Relaxed structures from a DFT study of In on Ru's site at the coherent twin boundary on (10-12) in Ru (P63/mmc)

They can include metastable forms and reference structures, such as a clean host or a free molecule. Learned potentials proposed many of the starting structures, and made any amorphous part.

A guest at one site (InRu263), relaxed in r2SCAN:
264
Lattice="8.1128 -6.3332 0 8.1128 6.3332 0 0 0 34.8499" pbc="T T T"
Ru 8.113 5.862 0.424
Ru 2.701 -0.4 0.457
Ru 5.408 -0.392 0.462
Ru 8.113 -0.402 0.464
Ru 10.818 -0.392 0.462
Ru 13.525 -0.4 0.457
Ru 5.348 -4.153 0.984
Ru 10.878 -4.153 0.984
In 8.113 -4.145 0.981
Ru 5.396 2.191 0.976
Ru 8.113 2.18 0.979
Ru 10.83 2.191 0.976
Ru 4.052 -2.133 2.027
Ru 12.173 -2.133 2.027
Ru 6.761 4.185 2.017
Ru 9.465 4.185 2.017
Ru 6.727 -2.074 2.065
Ru 9.498 -2.074 2.065
Ru 1.388 0.42 2.595
Ru 14.838 0.42 2.595
Ru 4.051 0.456 2.563
Ru 6.763 0.477 2.565
Ru 9.463 0.477 2.565
Ru 12.175 0.456 2.563
Ru 5.415 -3.854 3.624
Ru 10.81 -3.854 3.624
Ru 5.405 2.478 3.626
Ru 8.113 2.472 3.617
Ru 10.82 2.478 3.626
Ru 8.113 -3.834 3.7
Ru 2.693 -1.264 4.115
Ru 5.397 -1.263 4.135
Ru 8.113 -1.269 4.111
Ru 10.828 -1.263 4.135
Ru 13.533 -1.264 4.115
Ru 8.113 5.067 4.114
Ru 1.354 0.726 5.208
Ru 4.053 0.724 5.202
Ru 6.758 0.724 5.198
Ru 9.467 0.724 5.198
Ru 12.172 0.724 5.202
Ru 14.871 0.726 5.208
Ru 4.062 -3.031 5.729
Ru 12.163 -3.031 5.729
Ru 6.762 3.302 5.733
Ru 9.464 3.302 5.733
Ru 6.752 -3.023 5.752
Ru 9.473 -3.023 5.752
Ru 2.706 -1.04 6.7
Ru 5.408 -1.034 6.697
Ru 8.113 -1.027 6.701
Ru 10.818 -1.034 6.697
Ru 13.519 -1.04 6.7
Ru 8.113 5.297 6.697
Ru 8.113 -4.635 7.344
Ru 2.705 1.696 7.345
Ru 5.409 1.707 7.342
Ru 8.113 1.686 7.327
Ru 10.817 1.707 7.342
Ru 13.521 1.696 7.345
Ru 1.35 -0.156 8.645
Ru 4.061 -0.154 8.647
Ru 6.753 -0.151 8.649
Ru 9.473 -0.151 8.649
Ru 12.165 -0.154 8.647
Ru 14.876 -0.156 8.645
Ru 4.057 -2.743 8.651
Ru 6.76 -2.74 8.656
Ru 9.466 -2.74 8.656
Ru 12.169 -2.743 8.651
Ru 6.761 3.59 8.654
Ru 9.464 3.59 8.654
Ru 8.113 -4.637 9.96
Ru 2.703 1.694 9.96
Ru 5.408 1.698 9.956
Ru 8.113 1.689 9.961
Ru 10.818 1.698 9.956
Ru 13.522 1.694 9.96
Ru 2.704 -1.033 10.594
Ru 5.408 -1.033 10.598
Ru 8.113 -1.029 10.594
Ru 10.817 -1.033 10.598
Ru 13.521 -1.033 10.594
Ru 8.113 5.301 10.597
Ru 4.057 -3.03 11.565
Ru 6.761 -3.029 11.565
Ru 9.465 -3.029 11.565
Ru 12.169 -3.03 11.565
Ru 6.761 3.304 11.564
Ru 9.464 3.304 11.564
Ru 1.352 0.722 12.096
Ru 4.056 0.722 12.096
Ru 6.76 0.723 12.097
Ru 9.465 0.723 12.097
Ru 12.169 0.722 12.096
Ru 14.873 0.722 12.096
Ru 2.704 -1.269 13.173
Ru 5.409 -1.268 13.173
Ru 8.113 -1.268 13.173
Ru 10.817 -1.268 13.173
Ru 13.521 -1.269 13.173
Ru 8.113 5.064 13.173
Ru 5.409 -3.858 13.669
Ru 8.113 -3.857 13.667
Ru 10.817 -3.858 13.669
Ru 5.408 2.476 13.668
Ru 8.113 2.476 13.668
Ru 10.817 2.476 13.668
Ru 1.352 0.457 14.724
Ru 4.056 0.456 14.725
Ru 6.76 0.457 14.724
Ru 9.465 0.457 14.724
Ru 12.169 0.456 14.725
Ru 14.874 0.457 14.724
Ru 4.056 -2.137 15.264
Ru 6.761 -2.137 15.265
Ru 9.465 -2.137 15.265
Ru 12.169 -2.137 15.264
Ru 6.761 4.197 15.264
Ru 9.465 4.197 15.264
Ru 5.408 -4.145 16.3
Ru 8.113 -4.146 16.301
Ru 10.817 -4.145 16.3
Ru 5.409 2.188 16.301
Ru 8.113 2.188 16.301
Ru 10.817 2.188 16.301
Ru 2.704 -0.396 16.82
Ru 5.408 -0.396 16.82
Ru 8.113 -0.396 16.82
Ru 10.817 -0.396 16.82
Ru 13.522 -0.396 16.82
Ru 8.113 5.937 16.819
Ru 4.056 -2.416 17.885
Ru 6.76 -2.416 17.885
Ru 9.465 -2.416 17.885
Ru 12.169 -2.416 17.885
Ru 6.761 3.917 17.885
Ru 9.465 3.917 17.885
Ru 6.761 -5.001 18.404
Ru 9.465 -5.001 18.404
Ru 4.056 1.333 18.404
Ru 6.761 1.333 18.404
Ru 9.465 1.333 18.404
Ru 12.169 1.333 18.404
Ru 2.704 -0.676 19.441
Ru 5.409 -0.676 19.441
Ru 8.113 -0.676 19.441
Ru 10.817 -0.676 19.441
Ru 13.521 -0.676 19.441
Ru 8.113 5.657 19.441
Ru 5.408 -3.269 19.981
Ru 8.113 -3.269 19.981
Ru 10.817 -3.269 19.981
Ru 5.408 3.064 19.981
Ru 8.113 3.064 19.981
Ru 10.817 3.064 19.981
Ru 1.352 1.045 21.038
Ru 4.057 1.045 21.038
Ru 6.76 1.045 21.037
Ru 9.465 1.045 21.037
Ru 12.169 1.045 21.038
Ru 14.874 1.045 21.038
Ru 4.056 -1.544 21.532
Ru 6.76 -1.545 21.531
Ru 9.465 -1.545 21.531
Ru 12.169 -1.544 21.532
Ru 6.761 4.789 21.532
Ru 9.465 4.789 21.532
Ru 5.409 -3.534 22.61
Ru 8.113 -3.534 22.61
Ru 10.817 -3.534 22.61
Ru 5.408 2.799 22.609
Ru 8.113 2.799 22.61
Ru 10.817 2.799 22.609
Ru 8.113 -6.116 23.14
Ru 2.705 0.218 23.139
Ru 5.409 0.217 23.14
Ru 8.113 0.218 23.138
Ru 10.817 0.217 23.14
Ru 13.521 0.218 23.139
Ru 4.057 -1.779 24.109
Ru 6.76 -1.78 24.108
Ru 9.465 -1.78 24.108
Ru 12.169 -1.779 24.109
Ru 6.76 4.554 24.108
Ru 9.465 4.554 24.108
Ru 6.761 -4.513 24.75
Ru 9.465 -4.513 24.75
Ru 6.761 1.819 24.749
Ru 9.464 1.819 24.749
Ru 4.056 1.82 24.75
Ru 12.169 1.82 24.75
Ru 5.409 -2.661 26.055
Ru 8.113 -2.658 26.056
Ru 10.816 -2.661 26.055
Ru 2.704 -0.071 26.062
Ru 5.409 -0.073 26.057
Ru 8.113 -0.065 26.069
Ru 10.816 -0.073 26.057
Ru 13.522 -0.071 26.062
Ru 5.41 3.673 26.055
Ru 8.113 3.673 26.055
Ru 10.816 3.673 26.055
Ru 8.113 6.262 26.056
Ru 6.762 -4.512 27.366
Ru 9.464 -4.512 27.366
Ru 4.058 1.822 27.366
Ru 6.761 1.82 27.363
Ru 9.465 1.82 27.363
Ru 12.168 1.822 27.366
Ru 4.056 -1.787 28.003
Ru 6.76 -1.787 28.007
Ru 9.465 -1.787 28.007
Ru 12.169 -1.787 28.003
Ru 6.762 4.542 28.005
Ru 9.464 4.542 28.005
Ru 8.113 -6.118 28.977
Ru 2.705 0.21 28.967
Ru 5.409 0.211 28.976
Ru 8.113 0.212 28.969
Ru 10.817 0.211 28.976
Ru 13.521 0.21 28.967
Ru 5.408 -3.538 29.504
Ru 8.113 -3.539 29.508
Ru 10.818 -3.538 29.504
Ru 5.411 2.789 29.504
Ru 8.113 2.802 29.517
Ru 10.815 2.789 29.504
Ru 4.057 -1.549 30.579
Ru 6.762 -1.549 30.584
Ru 9.464 -1.549 30.584
Ru 12.168 -1.549 30.579
Ru 6.76 4.783 30.584
Ru 9.466 4.783 30.584
Ru 1.355 1.038 31.061
Ru 4.058 1.042 31.077
Ru 6.759 1.038 31.075
Ru 9.467 1.038 31.075
Ru 12.168 1.042 31.077
Ru 14.87 1.038 31.061
Ru 5.406 -3.278 32.129
Ru 8.113 -3.279 32.14
Ru 10.82 -3.278 32.129
Ru 5.409 3.062 32.145
Ru 8.113 3.054 32.136
Ru 10.817 3.062 32.145
Ru 2.715 -0.694 32.667
Ru 5.412 -0.689 32.686
Ru 8.113 -0.684 32.681
Ru 10.813 -0.689 32.686
Ru 13.511 -0.694 32.667
Ru 8.113 5.657 32.682
Ru 6.731 -5.041 33.655
Ru 9.495 -5.041 33.655
Ru 4.061 1.323 33.71
Ru 6.762 1.326 33.721
Ru 9.464 1.326 33.721
Ru 12.165 1.323 33.71
Ru 4.06 -2.42 34.242
Ru 6.736 -2.379 34.203
Ru 9.489 -2.379 34.203
Ru 12.165 -2.42 34.242
Ru 6.759 3.899 34.234
Ru 9.467 3.899 34.234

A guest at one site (InRu263), relaxed in r2SCAN:
264
Lattice="8.1128 -6.3332 0 8.1128 6.3332 0 0 0 34.8499" pbc="T T T"
Ru 2.718 -0.4 0.464
Ru 5.345 -0.395 0.457
In 8.113 -0.399 0.459
Ru 10.88 -0.395 0.457
Ru 13.507 -0.4 0.464
Ru 8.113 5.94 0.46
Ru 5.407 -4.153 0.978
Ru 10.819 -4.153 0.978
Ru 8.113 -4.145 0.977
Ru 5.415 2.187 0.984
Ru 10.811 2.187 0.984
Ru 8.113 2.263 1.011
Ru 4.061 -2.137 2.018
Ru 12.165 -2.137 2.018
Ru 6.757 4.215 2.031
Ru 9.469 4.215 2.031
Ru 6.736 -2.18 2.059
Ru 9.49 -2.18 2.059
Ru 1.349 0.461 2.561
Ru 4.053 0.463 2.573
Ru 6.73 0.498 2.631
Ru 9.496 0.498 2.631
Ru 12.173 0.463 2.573
Ru 14.876 0.461 2.561
Ru 8.113 -3.852 3.622
Ru 5.413 -3.848 3.617
Ru 10.813 -3.848 3.617
Ru 5.398 2.489 3.633
Ru 8.113 2.472 3.618
Ru 10.828 2.489 3.633
Ru 2.704 -1.268 4.112
Ru 5.407 -1.262 4.125
Ru 8.113 -1.261 4.112
Ru 10.818 -1.262 4.125
Ru 13.522 -1.268 4.112
Ru 8.113 5.073 4.119
Ru 1.355 0.724 5.203
Ru 4.056 0.722 5.203
Ru 6.756 0.727 5.219
Ru 9.469 0.727 5.219
Ru 12.17 0.722 5.203
Ru 14.871 0.724 5.203
Ru 4.057 -3.027 5.734
Ru 6.762 -3.026 5.731
Ru 9.464 -3.026 5.731
Ru 12.169 -3.027 5.734
Ru 6.758 3.307 5.731
Ru 9.468 3.307 5.731
Ru 2.703 -1.025 6.699
Ru 5.407 -1.035 6.702
Ru 8.113 -1.027 6.695
Ru 10.819 -1.035 6.702
Ru 13.523 -1.025 6.699
Ru 8.113 5.297 6.692
Ru 8.113 -4.63 7.34
Ru 2.704 1.698 7.337
Ru 5.406 1.704 7.344
Ru 8.113 1.694 7.333
Ru 10.82 1.704 7.344
Ru 13.522 1.698 7.337
Ru 6.759 -2.743 8.646
Ru 9.467 -2.743 8.646
Ru 1.351 -0.153 8.649
Ru 4.056 -0.154 8.649
Ru 6.761 -0.153 8.648
Ru 9.465 -0.153 8.648
Ru 12.169 -0.154 8.649
Ru 14.875 -0.153 8.649
Ru 4.058 -2.743 8.658
Ru 12.167 -2.743 8.658
Ru 6.76 3.595 8.657
Ru 9.466 3.595 8.657
Ru 8.113 -4.634 9.951
Ru 2.703 1.696 9.957
Ru 5.408 1.697 9.957
Ru 8.113 1.697 9.954
Ru 10.818 1.697 9.957
Ru 13.522 1.696 9.957
Ru 2.704 -1.034 10.596
Ru 5.409 -1.033 10.596
Ru 8.113 -1.035 10.596
Ru 10.817 -1.033 10.596
Ru 13.522 -1.034 10.596
Ru 8.113 5.298 10.596
Ru 4.057 -3.031 11.564
Ru 6.76 -3.032 11.565
Ru 9.465 -3.032 11.565
Ru 12.169 -3.031 11.564
Ru 6.761 3.302 11.564
Ru 9.464 3.302 11.564
Ru 1.352 0.721 12.096
Ru 4.057 0.721 12.096
Ru 6.761 0.72 12.096
Ru 9.464 0.72 12.096
Ru 12.169 0.721 12.096
Ru 14.874 0.721 12.096
Ru 2.704 -1.27 13.173
Ru 5.409 -1.27 13.173
Ru 8.113 -1.27 13.173
Ru 10.817 -1.27 13.173
Ru 13.521 -1.27 13.173
Ru 8.113 5.064 13.172
Ru 5.408 -3.859 13.667
Ru 8.113 -3.859 13.667
Ru 10.817 -3.859 13.667
Ru 5.408 2.474 13.667
Ru 8.113 2.474 13.668
Ru 10.817 2.474 13.667
Ru 1.352 0.455 14.724
Ru 4.056 0.455 14.724
Ru 6.761 0.455 14.724
Ru 9.465 0.455 14.724
Ru 12.169 0.455 14.724
Ru 14.873 0.455 14.724
Ru 4.056 -2.138 15.264
Ru 6.761 -2.138 15.264
Ru 9.465 -2.138 15.264
Ru 12.169 -2.138 15.264
Ru 6.761 4.195 15.264
Ru 9.465 4.195 15.264
Ru 5.409 -4.147 16.301
Ru 8.113 -4.147 16.301
Ru 10.817 -4.147 16.301
Ru 5.409 2.186 16.301
Ru 8.113 2.187 16.3
Ru 10.817 2.186 16.301
Ru 2.704 -0.398 16.819
Ru 5.408 -0.398 16.819
Ru 8.113 -0.398 16.82
Ru 10.817 -0.398 16.819
Ru 13.521 -0.398 16.819
Ru 8.113 5.935 16.819
Ru 4.057 -2.418 17.885
Ru 6.761 -2.419 17.885
Ru 9.465 -2.419 17.885
Ru 12.169 -2.418 17.885
Ru 6.761 3.915 17.885
Ru 9.465 3.915 17.885
Ru 6.761 -5.003 18.404
Ru 9.465 -5.003 18.404
Ru 4.056 1.331 18.404
Ru 6.761 1.331 18.404
Ru 9.465 1.331 18.404
Ru 12.169 1.331 18.404
Ru 2.704 -0.678 19.44
Ru 5.409 -0.678 19.441
Ru 8.113 -0.678 19.44
Ru 10.817 -0.678 19.441
Ru 13.521 -0.678 19.44
Ru 8.113 5.655 19.441
Ru 5.408 -3.271 19.98
Ru 8.113 -3.272 19.981
Ru 10.817 -3.271 19.98
Ru 5.409 3.062 19.981
Ru 8.113 3.062 19.98
Ru 10.817 3.062 19.981
Ru 1.352 1.043 21.038
Ru 4.057 1.043 21.038
Ru 6.761 1.043 21.038
Ru 9.465 1.043 21.038
Ru 12.169 1.043 21.038
Ru 14.874 1.043 21.038
Ru 4.056 -1.546 21.531
Ru 6.761 -1.546 21.532
Ru 9.465 -1.546 21.532
Ru 12.169 -1.546 21.531
Ru 6.76 4.787 21.531
Ru 9.465 4.787 21.531
Ru 5.409 -3.537 22.61
Ru 8.113 -3.536 22.608
Ru 10.817 -3.537 22.61
Ru 5.408 2.796 22.609
Ru 8.113 2.797 22.609
Ru 10.817 2.796 22.609
Ru 8.113 -6.119 23.142
Ru 2.705 0.215 23.14
Ru 5.409 0.215 23.14
Ru 8.113 0.216 23.14
Ru 10.817 0.215 23.14
Ru 13.521 0.215 23.14
Ru 4.057 -1.783 24.109
Ru 6.761 -1.782 24.108
Ru 9.465 -1.782 24.108
Ru 12.168 -1.783 24.109
Ru 6.761 4.55 24.108
Ru 9.465 4.55 24.108
Ru 6.759 -4.514 24.748
Ru 9.467 -4.514 24.748
Ru 4.057 1.82 24.748
Ru 6.761 1.82 24.749
Ru 9.465 1.82 24.749
Ru 12.169 1.82 24.748
Ru 8.113 6.26 26.047
Ru 5.409 -2.662 26.056
Ru 8.113 -2.664 26.055
Ru 10.816 -2.662 26.056
Ru 2.705 -0.071 26.06
Ru 5.409 -0.072 26.056
Ru 8.113 -0.073 26.058
Ru 10.816 -0.072 26.056
Ru 13.521 -0.071 26.06
Ru 5.409 3.673 26.057
Ru 8.113 3.674 26.057
Ru 10.817 3.673 26.057
Ru 6.761 -4.52 27.361
Ru 9.465 -4.52 27.361
Ru 4.055 1.821 27.367
Ru 6.76 1.821 27.366
Ru 9.465 1.821 27.366
Ru 12.17 1.821 27.367
Ru 4.057 -1.787 28.007
Ru 6.762 -1.783 28.001
Ru 9.464 -1.783 28.001
Ru 12.169 -1.787 28.007
Ru 6.761 4.549 28.005
Ru 9.465 4.549 28.005
Ru 8.113 -6.114 28.987
Ru 2.702 0.21 28.97
Ru 5.408 0.215 28.97
Ru 8.113 0.215 28.973
Ru 10.818 0.215 28.97
Ru 13.524 0.21 28.97
Ru 5.407 -3.537 29.51
Ru 8.113 -3.54 29.501
Ru 10.818 -3.537 29.51
Ru 5.406 2.798 29.505
Ru 8.113 2.798 29.508
Ru 10.819 2.798 29.505
Ru 6.752 -1.555 30.571
Ru 9.474 -1.555 30.571
Ru 4.06 -1.547 30.586
Ru 12.166 -1.547 30.586
Ru 6.76 4.787 30.581
Ru 9.466 4.787 30.581
Ru 1.354 1.041 31.081
Ru 4.057 1.038 31.077
Ru 6.758 1.038 31.071
Ru 9.468 1.038 31.071
Ru 12.169 1.038 31.077
Ru 14.872 1.041 31.081
Ru 5.397 -3.278 32.123
Ru 8.113 -3.27 32.142
Ru 10.829 -3.278 32.123
Ru 5.42 3.055 32.141
Ru 8.113 3.056 32.144
Ru 10.806 3.055 32.141
Ru 8.113 -0.702 32.604
Ru 2.707 -0.683 32.675
Ru 5.412 -0.683 32.682
Ru 10.814 -0.683 32.682
Ru 13.519 -0.683 32.675
Ru 8.113 5.655 32.682
Ru 6.764 -5.023 33.719
Ru 9.462 -5.023 33.719
Ru 4.059 1.328 33.722
Ru 12.167 1.328 33.722
Ru 6.726 1.367 33.687
Ru 9.5 1.367 33.687
Ru 6.732 -2.477 34.198
Ru 9.494 -2.477 34.198
Ru 4.053 -2.423 34.234
Ru 12.173 -2.423 34.234
Ru 6.761 3.925 34.246
Ru 9.464 3.925 34.246
